Relaxed structures from a DFT study of interstitial H near the interface of amorphous HfO2 on amorphous In3GaZn2O8

They can include metastable forms and reference structures, such as a clean host or a free molecule. Learned potentials proposed many of the starting structures, and made any amorphous part.

A periodic cell (Ga10HHf40In30O160Zn20, charge +1), relaxed in r2SCAN:
261
Lattice="11 0 0 0 11 0 0 0 26.6804" pbc="T T T"
O 4.333 5.71 0.343
In 1.718 9.24 0.289
O 5.066 10.977 0.524
Ga 0.834 4.067 0.749
O 3.465 8.236 0.741
O 10.502 5.376 0.915
In 9.617 1.82 0.963
Zn 5.061 1.853 1.079
O 0.393 7.769 1.141
O 6.983 5.278 1.444
Zn 6.899 7.375 1.445
O 7.419 9.63 1.497
O 8.848 7.321 1.598
In 9.621 9.369 1.813
O 0.565 2.602 1.915
O 0.709 10.186 1.937
In 1.857 0.939 2.038
O 1.929 5.02 2.011
In 4.851 9.484 1.98
In 3.653 6.474 2.125
Zn 7.222 0.392 2.292
In 8.872 5.247 2.337
O 3.557 2.148 2.407
Ga 0.728 6.439 2.416
O 9.237 0.386 2.488
O 6.396 2.243 2.528
Zn 5.916 4.095 2.488
O 9.123 3.182 2.76
O 5.376 7.585 2.777
O 3.131 10.393 2.968
Zn 3.015 3.768 3.324
O 2.116 7.307 3.314
O 4.582 4.996 3.495
O 5.796 10.68 3.554
O 10.51 5.879 3.675
Zn 4.281 0.865 3.804
In 1.563 9.217 3.759
O 10.281 9.069 3.909
Zn 7.747 2.403 3.965
In 10.974 3.406 3.97
O 0.701 1.281 4.233
O 7.888 5.617 4.231
In 9.969 0.117 4.522
In 5.768 6.568 4.672
In 9.243 7.357 4.681
O 1.851 3.86 4.847
O 8.026 0.672 4.95
O 7.283 8.076 4.903
In 6.653 9.931 5.34
O 3.527 1.38 5.447
O 9.786 3.652 5.644
O 7.051 3.077 5.664
O 3.863 6.888 5.743
Ga 8.079 4.638 5.84
O 1.879 9.182 5.821
In 1.559 1.337 6.193
In 2.615 5.243 6.224
O 6.307 5.468 6.349
O 4.752 9.711 6.358
O 10.724 0.091 6.514
O 9.894 7.981 6.548
Ga 3.403 8.438 6.606
Ga 4.255 0.432 6.858
Zn 5.487 3.572 6.85
In 7.641 1.433 6.958
Zn 0.318 9.21 6.968
O 7.485 10.36 7.213
O 5.575 1.563 7.407
O 8.806 5.359 7.418
O 1 5.575 7.439
O 3.806 4.184 7.504
In 10.551 4.022 7.666
O 2.717 0.381 7.839
O 0.855 2.336 7.919
Ga 9.134 7.101 7.926
O 9.079 2.335 8.092
Zn 6.447 6.037 8.143
O 2.977 8.102 8.417
In 10.345 0.604 8.554
O 7.538 7.585 8.746
O 6.359 4.055 8.783
O 0.531 9.765 8.865
Zn 1.403 6.708 8.968
In 7.046 9.707 9.104
O 10.394 7.044 9.275
Zn 5.422 1.318 9.408
Zn 2.117 2.058 9.365
In 4.352 4.454 9.545
In 2.644 9.956 9.45
O 4.935 10.393 9.592
O 7.286 1.173 9.719
O 5.329 6.406 9.746
O 9.087 10.045 9.727
In 8.023 3.348 9.768
O 10.035 4.27 9.794
O 4.001 2.451 9.887
O 2.677 5.655 10.17
Ga 10.524 8.805 10.26
O 10.453 1.238 10.508
In 3.742 7.386 10.645
O 2.304 0.53 10.731
O 1.322 7.935 10.72
Ga 9.784 5.931 10.779
In 6.988 7.078 11.02
O 6.616 9.107 11.142
O 1.657 3.029 11.162
O 7.99 5.277 11.167
In 8.569 0.575 11.253
O 9.155 7.681 11.333
In 10.622 3.068 11.604
O 3.505 9.174 11.6
Ga 5.128 10.146 11.563
Zn 0.766 0.394 11.841
O 8.51 2.706 11.781
In 3.567 1.965 11.931
O 4.054 4.102 12.07
In 2.05 4.868 12.056
O 10.83 9.694 12.057
O 5.426 0.904 12.234
O 10.869 5.277 12.168
O 5.261 6.829 12.452
In 1.372 8.351 12.774
Zn 8.098 4.253 12.91
O 8.075 10.693 13.03
O 10.815 1.508 13.148
In 9.133 8.799 13.108
Ga 4.994 5.164 13.198
O 2.256 6.496 13.423
O 2.609 1.018 13.551
O 5.225 9.863 13.666
O 6.415 4.17 13.756
O 1.224 3.915 13.907
O 10.699 7.585 13.94
Zn 5.822 8.026 13.938
O 7.684 7.681 14.024
Hf 6.383 0.427 14.196
Zn 3.406 10.39 14.25
O 9.256 4.663 14.409
Hf 0.072 5.655 14.359
Zn 9.794 0.733 14.678
Hf 1.187 2.071 14.662
O 2.282 8.8 14.668
O 4.332 5.322 14.957
O 5.234 1.958 15.063
O 8.093 0.462 15.383
Hf 3.103 6.958 15.357
O 0.486 10.944 15.377
Zn 8.296 6.728 15.531
O 4.87 7.978 15.648
O 10.44 2.446 15.665
Hf 5.825 3.933 15.716
O 1.532 5.788 15.917
O 2.464 2.391 16.218
O 3.18 10.775 16.233
O 5.884 10.791 16.188
O 7.502 2.832 16.347
O 10.037 6.023 16.27
Hf 9.264 3.899 16.398
O 6.964 5.468 16.357
Hf 1.511 9.804 16.582
Hf 4.388 1.272 16.831
O 7.618 7.961 17.04
Hf 5.752 8.936 17.172
Hf 7.779 0.951 17.299
O 4.685 3.419 17.315
O 2.462 7.845 17.268
O 0.116 4.11 17.612
O 10.816 8.289 17.628
Hf 0.634 6.28 17.681
O 9.412 10.663 17.687
Hf 2.014 3.296 17.91
O 9.236 2.076 18.247
O 8.616 4.658 18.203
O 5.947 1.294 18.316
Hf 7.056 6.01 18.333
O 5.274 7.395 18.416
H 0.309 8.534 18.45
O 1.284 10.634 18.443
Hf 8.835 8.853 18.456
O 4.446 9.906 18.522
O 7.146 10.014 18.561
O 3.368 1.896 18.672
O 2.159 5.163 18.739
O 0.893 2.103 19.101
Hf 10.476 0.555 19.213
O 5.954 4.828 19.345
Hf 10.012 3.665 19.448
Hf 3.58 8.153 19.381
Hf 5.231 3.009 19.451
O 10.647 5.855 19.535
O 8.278 7.173 19.53
O 1.441 7.742 19.743
O 10.001 9.463 20.012
Hf 2.486 0.664 20.078
Hf 5.854 10.696 20.067
O 6.804 2.441 20.522
O 4.489 1.039 20.732
O 9.817 1.922 20.7
O 8.685 4.486 20.74
Hf 1.491 5.772 20.677
O 3.577 6.579 20.665
O 2.696 9.705 20.757
O 5.055 9.022 20.911
O 0.619 0.173 20.994
O 0.476 3.969 21.037
O 4.263 3.687 21.14
Hf 9.268 6.329 21.177
Hf 0.685 9.082 21.252
O 7.308 10.632 21.39
O 2.278 1.905 21.712
O 0.082 6.967 21.903
Hf 7.465 3.476 22.023
Hf 0.299 2.122 22.094
O 8.024 7.613 22.122
Hf 4.376 5.485 22.221
O 6.39 5.199 22.394
O 2.236 5.622 22.557
Hf 3.89 9.118 22.613
Hf 4.128 2.14 22.659
Hf 8.182 9.528 22.701
O 1.948 8.55 22.849
O 10.202 9.396 22.817
O 4.186 0.018 23.121
O 8.836 5.349 23.094
O 6.167 2.346 23.267
O 8.88 2.595 23.288
O 4.787 7.351 23.281
O 4.018 4.045 23.625
O 0.59 0.653 23.738
O 0.427 3.231 23.818
Hf 7.238 6.581 23.824
Hf 1.339 6.85 23.861
O 7.24 8.643 24.286
O 8.602 10.915 24.278
O 3.2 1.822 24.561
Hf 9.72 4.18 24.552
Hf 7.502 1.697 24.704
Hf 10.492 10.234 24.722
O 6.12 0.176 24.936
O 10.913 5.889 24.916
O 3.74 9.182 24.87
O 5.741 5.773 25.014
O 2.793 6.286 25.072
Hf 4.114 0.105 25.273
Hf 1.169 1.873 25.284
O 0.572 8.485 25.26
O 8.039 3.501 25.507
O 8.385 6.267 25.507
Hf 3.862 4.288 25.603
Hf 4.476 7.364 25.616
Hf 7.262 9.88 26.106
O 10.838 0.547 26.224
O 10.594 3.104 26.201
O 9.273 9.135 26.233
O 5.299 3.106 26.333
O 2.164 3.496 26.285
Zn 6.75 4.672 26.322
Hf 10.017 7.098 26.369
O 2.379 0.295 26.52
O 6.031 8.268 26.583
O 7.913 0.952 26.664

A periodic cell (Ga10HHf40In30O160Zn20, charge +1), relaxed in r2SCAN:
261
Lattice="11 0 0 0 11 0 0 0 26.6804" pbc="T T T"
O 4.342 5.735 0.332
In 1.72 9.252 0.28
O 5.077 10.997 0.516
Ga 0.828 4.087 0.749
O 3.47 8.255 0.724
O 10.493 5.39 0.907
In 9.615 1.842 0.966
Zn 5.069 1.868 1.093
O 0.401 7.779 1.134
O 6.994 5.297 1.436
Zn 6.897 7.386 1.44
O 7.41 9.66 1.492
O 8.846 7.34 1.578
In 9.604 9.387 1.804
O 0.57 2.617 1.914
O 0.69 10.209 1.908
In 1.859 0.956 2.015
O 1.933 5.051 1.986
In 4.853 9.502 1.97
In 3.652 6.498 2.118
Zn 7.216 0.409 2.32
In 8.876 5.261 2.341
O 3.561 2.155 2.413
Ga 0.728 6.454 2.417
O 9.228 0.405 2.484
O 6.417 2.265 2.52
Zn 5.927 4.112 2.478
O 9.13 3.195 2.761
O 5.376 7.604 2.764
O 3.118 10.406 2.933
Zn 3.021 3.791 3.298
O 2.112 7.337 3.3
O 4.59 5.013 3.472
O 5.771 10.699 3.551
O 10.499 5.91 3.669
In 1.529 9.244 3.713
Zn 4.24 0.859 3.826
O 10.255 9.079 3.892
Zn 7.748 2.436 3.977
In 10.982 3.389 3.983
O 0.687 1.27 4.244
O 7.878 5.613 4.237
In 9.938 0.121 4.516
In 5.76 6.574 4.666
In 9.229 7.366 4.676
O 1.847 3.927 4.794
O 7.996 0.683 4.942
O 7.274 8.089 4.871
In 6.63 9.934 5.33
O 3.487 1.351 5.475
O 9.772 3.641 5.637
O 7.034 3.09 5.679
O 3.831 6.903 5.673
O 1.846 9.287 5.764
Ga 8.069 4.646 5.857
In 1.53 1.185 6.216
In 2.601 5.258 6.212
O 4.734 9.706 6.332
O 6.303 5.503 6.365
O 10.661 0.044 6.508
Ga 3.353 8.458 6.525
O 9.886 7.939 6.553
Ga 4.24 0.411 6.883
Zn 5.479 3.581 6.861
In 7.614 1.423 6.958
Zn 0.31 9.17 6.965
O 7.458 10.348 7.208
O 5.551 1.561 7.409
O 8.808 5.314 7.443
O 3.805 4.217 7.496
O 0.999 5.533 7.457
In 10.563 3.978 7.658
O 2.717 0.31 7.887
O 0.84 2.263 7.913
Ga 9.133 7.054 7.936
O 9.062 2.32 8.084
Zn 6.361 6.057 8.17
O 2.856 8.081 8.269
In 10.305 0.574 8.547
O 6.324 4.071 8.793
O 7.527 7.553 8.754
O 0.487 9.755 8.847
Zn 1.462 6.716 8.953
In 7.016 9.672 9.096
Zn 2.13 1.932 9.335
O 10.404 7.018 9.279
Zn 5.398 1.289 9.41
In 4.308 4.446 9.544
In 2.625 9.798 9.496
O 4.95 10.354 9.604
O 7.266 1.172 9.702
In 8 3.343 9.745
O 9.046 10.017 9.726
O 10.031 4.238 9.787
O 5.277 6.419 9.817
O 3.981 2.429 9.881
O 2.649 5.637 10.222
Ga 10.501 8.79 10.235
O 10.424 1.19 10.502
O 2.311 0.441 10.731
O 1.353 8.007 10.67
Ga 9.79 5.9 10.767
In 7.007 7.06 11.004
In 3.758 7.205 11.048
In 8.524 0.548 11.24
O 1.647 2.952 11.168
O 7.995 5.25 11.167
O 6.65 9.095 11.185
O 9.164 7.651 11.332
In 10.598 3.028 11.559
O 3.533 9.139 11.638
Ga 5.139 10.116 11.566
Zn 0.753 0.377 11.826
O 8.486 2.678 11.754
In 3.548 1.907 11.92
O 4.052 4.055 12.083
In 2.031 4.777 12.087
O 10.812 9.675 12.053
O 5.421 0.874 12.245
O 10.87 5.245 12.163
O 5.369 6.75 12.532
In 1.353 8.331 12.738
Zn 8.048 4.196 12.892
O 10.804 1.514 13.124
In 9.14 8.785 13.099
O 8.119 10.719 13.072
Ga 4.996 5.076 13.242
O 2.537 6.564 13.213
O 2.594 0.987 13.567
O 5.221 9.838 13.687
O 6.402 4.072 13.804
O 1.21 3.898 13.932
O 10.731 7.521 13.89
Zn 5.864 8.019 13.982
O 7.722 7.685 14.058
Hf 6.347 0.422 14.225
Hf 10.98 5.583 14.346
Zn 3.41 10.378 14.298
O 9.204 4.58 14.4
Zn 9.705 0.71 14.583
O 2.244 8.767 14.642
Hf 1.149 2.023 14.668
O 4.311 5.257 14.984
O 5.186 1.92 15.105
Hf 3.132 6.923 15.314
O 0.399 10.882 15.282
O 8.045 0.435 15.423
Zn 8.284 6.699 15.557
O 10.401 2.383 15.665
O 4.874 7.949 15.667
Hf 5.806 3.887 15.776
O 1.484 5.834 15.808
O 2.424 2.369 16.23
O 10.01 5.945 16.24
O 5.803 10.752 16.179
O 3.042 10.735 16.271
O 7.481 2.815 16.391
Hf 9.261 3.855 16.409
O 6.919 5.465 16.373
Hf 1.357 9.626 16.41
Hf 4.317 1.191 16.857
O 7.644 7.95 17.032
O 2.437 7.771 17.193
Hf 5.805 8.925 17.18
Hf 7.78 0.929 17.336
O 4.627 3.384 17.345
O 10.797 8.304 17.338
O 0.125 4.066 17.615
Hf 0.655 6.412 17.612
O 9.475 10.714 17.699
Hf 2.015 3.29 17.915
O 8.626 4.673 18.192
O 5.935 1.272 18.331
O 9.199 2.091 18.305
Hf 7.074 6.03 18.336
Hf 9.042 8.819 18.322
O 5.306 7.4 18.435
O 4.486 9.911 18.513
O 7.218 10.025 18.514
O 1.294 10.428 18.485
O 3.356 1.858 18.694
O 2.173 5.184 18.698
H 1.171 9.518 18.829
O 0.911 1.967 19.054
Hf 10.405 0.591 19.309
O 5.965 4.823 19.317
Hf 10.013 3.712 19.43
Hf 3.663 8.173 19.434
Hf 5.239 3.008 19.45
O 10.687 5.916 19.488
O 8.332 7.215 19.485
O 1.518 7.806 19.743
O 10.039 9.471 19.998
Hf 5.899 10.71 20.023
Hf 2.51 0.707 20.164
O 6.836 2.468 20.509
Hf 1.526 5.801 20.614
O 9.805 1.98 20.738
O 8.699 4.549 20.718
O 3.621 6.565 20.653
O 4.523 1.048 20.75
O 2.713 9.749 20.798
O 5.067 9.035 20.906
O 0.617 0.196 21.026
O 0.519 3.976 20.967
O 4.285 3.693 21.145
Hf 9.289 6.391 21.133
Hf 0.693 9.088 21.288
O 7.332 10.657 21.371
O 2.292 1.944 21.749
O 0.105 7.002 21.875
Hf 7.503 3.503 22.006
Hf 0.301 2.174 22.122
O 8.029 7.637 22.101
Hf 4.391 5.497 22.229
O 6.408 5.211 22.386
O 2.241 5.633 22.52
Hf 3.906 9.149 22.631
Hf 4.17 2.167 22.676
Hf 8.189 9.547 22.69
O 10.21 9.408 22.822
O 1.97 8.563 22.869
O 4.196 0.049 23.131
O 8.861 5.375 23.072
O 6.199 2.376 23.254
O 8.915 2.626 23.287
O 4.798 7.369 23.271
O 4.034 4.063 23.633
O 0.587 0.691 23.738
O 0.446 3.284 23.82
Hf 7.259 6.594 23.808
Hf 1.357 6.846 23.842
O 7.251 8.661 24.275
O 8.614 10.936 24.26
O 3.217 1.853 24.572
Hf 9.716 4.228 24.562
Hf 7.527 1.716 24.696
Hf 10.496 10.257 24.727
O 6.131 0.207 24.927
O 10.937 5.911 24.921
O 3.765 9.205 24.865
O 5.762 5.798 25.005
O 2.813 6.294 25.049
Hf 4.125 0.132 25.28
Hf 1.174 1.898 25.288
O 0.575 8.507 25.254
O 8.038 3.524 25.498
O 8.415 6.262 25.481
Hf 3.861 4.304 25.61
Hf 4.493 7.379 25.607
Hf 7.263 9.906 26.102
O 10.844 0.57 26.223
O 10.594 3.12 26.196
O 9.273 9.159 26.224
O 2.164 3.514 26.292
Zn 6.748 4.686 26.318
O 5.297 3.132 26.35
Hf 10.027 7.121 26.366
O 2.381 0.315 26.513
O 7.929 0.971 26.645
O 6.043 8.286 26.573

A periodic cell (Ga10HHf40In30O160Zn20, charge -1), relaxed in r2SCAN:
261
Lattice="11 0 0 0 11 0 0 0 26.6804" pbc="T T T"
In 1.651 9.266 0.223
O 4.313 5.707 0.311
O 4.977 0.054 0.536
O 3.401 8.261 0.689
Ga 0.786 4.095 0.752
In 9.564 1.838 0.925
O 10.472 5.413 0.921
Zn 5.011 1.921 1.085
O 0.36 7.797 1.109
O 6.958 5.324 1.443
Zn 6.869 7.418 1.452
O 7.383 9.658 1.457
O 8.815 7.354 1.574
In 9.558 9.411 1.763
O 0.534 2.618 1.917
In 4.801 9.502 1.92
O 0.641 10.227 1.878
In 1.829 0.962 1.981
O 1.898 5.058 1.99
In 3.613 6.507 2.075
Zn 7.156 0.432 2.211
In 8.845 5.27 2.33
O 3.518 2.17 2.418
Ga 0.684 6.465 2.393
O 9.177 0.425 2.471
O 6.377 2.291 2.508
Zn 5.896 4.137 2.479
O 9.095 3.204 2.756
O 5.322 7.617 2.762
O 3.073 10.416 2.917
Zn 2.981 3.812 3.287
O 2.074 7.349 3.274
O 4.553 5.029 3.469
O 5.74 10.711 3.507
O 10.466 5.931 3.663
In 1.482 9.253 3.678
Zn 4.2 0.853 3.814
O 10.216 9.092 3.869
Zn 7.711 2.422 3.959
In 10.955 3.375 3.973
O 7.849 5.614 4.235
O 0.654 1.26 4.251
In 9.9 0.124 4.5
In 5.724 6.578 4.659
In 9.196 7.379 4.655
O 1.816 3.932 4.79
O 7.241 8.097 4.849
O 7.964 0.686 4.943
In 6.594 9.948 5.287
O 3.461 1.331 5.478
O 9.76 3.642 5.632
O 7.021 3.087 5.679
O 3.794 6.903 5.661
O 1.807 9.306 5.737
Ga 8.056 4.643 5.85
In 1.505 1.128 6.218
In 2.584 5.247 6.212
O 4.704 9.701 6.301
O 6.286 5.511 6.362
O 10.617 0.025 6.508
O 9.87 7.918 6.541
Ga 3.311 8.465 6.498
Ga 4.226 0.401 6.891
Zn 5.474 3.578 6.865
In 7.599 1.41 6.964
Zn 0.285 9.159 6.966
O 7.415 10.332 7.186
O 5.535 1.557 7.405
O 8.795 5.289 7.447
O 3.803 4.222 7.497
O 0.986 5.512 7.46
In 10.558 3.953 7.658
O 2.704 0.275 7.891
O 0.834 2.231 7.915
Ga 9.13 7.028 7.931
O 9.064 2.301 8.072
Zn 6.342 6.039 8.18
O 2.812 8.077 8.233
In 10.296 0.558 8.563
O 7.522 7.528 8.74
O 6.322 4.054 8.794
O 0.478 9.741 8.847
Zn 1.463 6.702 8.959
In 7.004 9.639 9.076
O 10.406 6.996 9.269
Zn 5.402 1.277 9.417
Zn 2.114 1.903 9.351
In 2.628 9.762 9.517
In 4.301 4.429 9.555
O 4.954 10.351 9.58
O 7.274 1.188 9.687
In 8.011 3.332 9.748
O 9.035 10.002 9.714
O 10.041 4.2 9.792
O 5.263 6.397 9.836
O 3.969 2.408 9.875
O 2.636 5.619 10.21
Ga 10.504 8.771 10.247
O 10.418 1.169 10.526
O 2.304 0.417 10.743
O 1.336 8.004 10.691
Ga 9.798 5.872 10.758
In 7.003 7.034 11.012
O 8 5.225 11.149
In 3.749 7.154 11.127
O 6.631 9.059 11.14
In 8.507 0.531 11.241
O 1.645 2.917 11.179
O 9.158 7.627 11.317
In 10.603 2.987 11.626
O 3.545 9.126 11.587
Ga 5.148 10.095 11.569
Zn 0.753 0.351 11.848
O 8.494 2.655 11.767
In 3.569 1.88 11.928
O 4.069 4.048 12.059
In 2.03 4.749 12.082
O 10.802 9.658 12.063
O 5.447 0.859 12.21
O 10.867 5.206 12.152
O 5.405 6.753 12.553
In 1.371 8.334 12.785
Zn 8.064 4.189 12.888
O 8.025 10.633 13.003
O 2.609 6.55 13.125
In 9.133 8.766 13.089
O 10.843 1.442 13.192
Ga 4.99 5.079 13.238
O 2.671 0.981 13.603
O 5.223 9.834 13.682
O 6.413 4.085 13.771
O 10.723 7.48 13.838
O 1.227 3.884 13.921
O 7.724 7.658 14.047
Zn 5.869 8.024 14.038
Hf 6.399 0.379 14.215
Hf 10.986 5.563 14.338
O 9.226 4.54 14.387
Zn 3.395 10.336 14.399
Hf 1.23 1.995 14.712
O 2.308 8.721 14.65
Zn 9.901 0.633 14.814
O 4.345 5.27 14.982
O 5.235 1.92 15.062
Hf 3.179 6.961 15.34
O 8.146 0.361 15.371
O 0.647 10.959 15.462
Zn 8.296 6.712 15.565
O 10.469 2.396 15.705
Hf 5.859 3.888 15.748
O 4.912 7.992 15.725
O 1.49 5.87 15.758
O 10.006 5.95 16.216
O 5.912 10.759 16.202
O 2.497 2.375 16.252
O 7.52 2.766 16.321
Hf 9.265 3.849 16.407
O 6.987 5.427 16.37
O 3.24 10.666 16.376
Hf 4.384 1.248 16.817
Hf 1.454 9.753 16.883
O 7.696 7.94 17.043
Hf 7.835 0.879 17.293
O 2.538 7.594 17.269
Hf 5.915 8.941 17.291
O 4.73 3.398 17.351
O 10.89 8.272 17.367
O 0.131 4.125 17.564
Hf 0.647 6.35 17.595
O 9.545 10.689 17.655
Hf 1.963 3.268 17.962
O 8.652 4.644 18.187
O 5.963 1.274 18.293
O 9.195 2.064 18.323
O 5.318 7.264 18.328
Hf 9.122 8.807 18.324
Hf 7.08 5.991 18.359
H 2.646 9.573 18.417
O 7.337 10.065 18.483
O 1.124 10.969 18.457
O 3.352 1.848 18.681
O 2.178 5.134 18.739
O 4.865 9.706 18.917
Hf 3.52 8.09 19.146
O 0.808 2.263 19.247
Hf 10.385 0.563 19.355
Hf 5.21 2.966 19.436
O 6.08 4.729 19.413
Hf 10.058 3.708 19.45
O 10.679 5.893 19.486
O 8.329 7.195 19.478
O 1.479 7.746 19.798
O 10.146 9.399 19.941
Hf 2.547 0.588 20.105
Hf 6.208 10.951 20.141
O 6.792 2.247 20.514
Hf 1.53 5.82 20.638
O 3.666 6.644 20.622
O 8.673 4.531 20.718
O 4.54 1.061 20.752
O 9.812 2.034 20.807
O 2.94 9.659 20.818
O 0.686 0.153 21.034
O 8.013 10.825 20.987
O 4.283 3.717 21.114
O 0.448 4.093 21.105
Hf 9.29 6.378 21.147
Hf 0.719 9.06 21.27
O 2.311 1.952 21.654
O 5.85 9.651 21.75
Hf 7.472 3.443 21.937
O 0.099 7.004 21.909
Hf 0.362 2.212 22.068
O 7.999 7.641 22.07
Hf 4.406 5.542 22.169
O 6.419 5.175 22.388
O 2.282 5.676 22.518
Hf 7.943 9.604 22.533
Hf 4.105 2.206 22.652
Hf 4.008 9.232 22.651
O 10.077 9.408 22.751
O 1.982 8.588 22.882
O 8.887 5.43 23.069
O 3.984 0.15 23.184
O 6.141 2.345 23.22
O 8.777 2.689 23.328
O 4.803 7.363 23.252
O 4.03 4.108 23.597
O 0.553 0.694 23.707
O 0.367 3.272 23.821
Hf 7.256 6.603 23.781
Hf 1.342 6.886 23.815
O 8.477 10.95 24.183
O 7.203 8.621 24.303
O 3.173 1.971 24.617
Hf 9.651 4.258 24.569
Hf 10.384 10.258 24.588
Hf 7.436 1.748 24.709
O 3.805 9.235 24.838
O 6.047 0.211 24.927
O 10.932 5.921 24.927
O 5.765 5.824 25.003
O 2.788 6.31 25.049
O 0.511 8.529 25.212
Hf 4.049 0.194 25.281
Hf 1.085 1.91 25.27
O 8.406 6.217 25.48
O 8.017 3.514 25.579
Hf 3.8 4.278 25.565
Hf 4.475 7.372 25.562
Hf 7.215 9.877 26.04
O 10.736 0.58 26.153
O 10.555 3.144 26.209
O 9.224 9.159 26.181
O 5.276 3.126 26.3
O 2.107 3.526 26.299
Zn 6.703 4.709 26.32
Hf 10.002 7.138 26.33
O 2.297 0.329 26.493
O 7.854 0.951 26.648
O 5.958 8.315 26.619
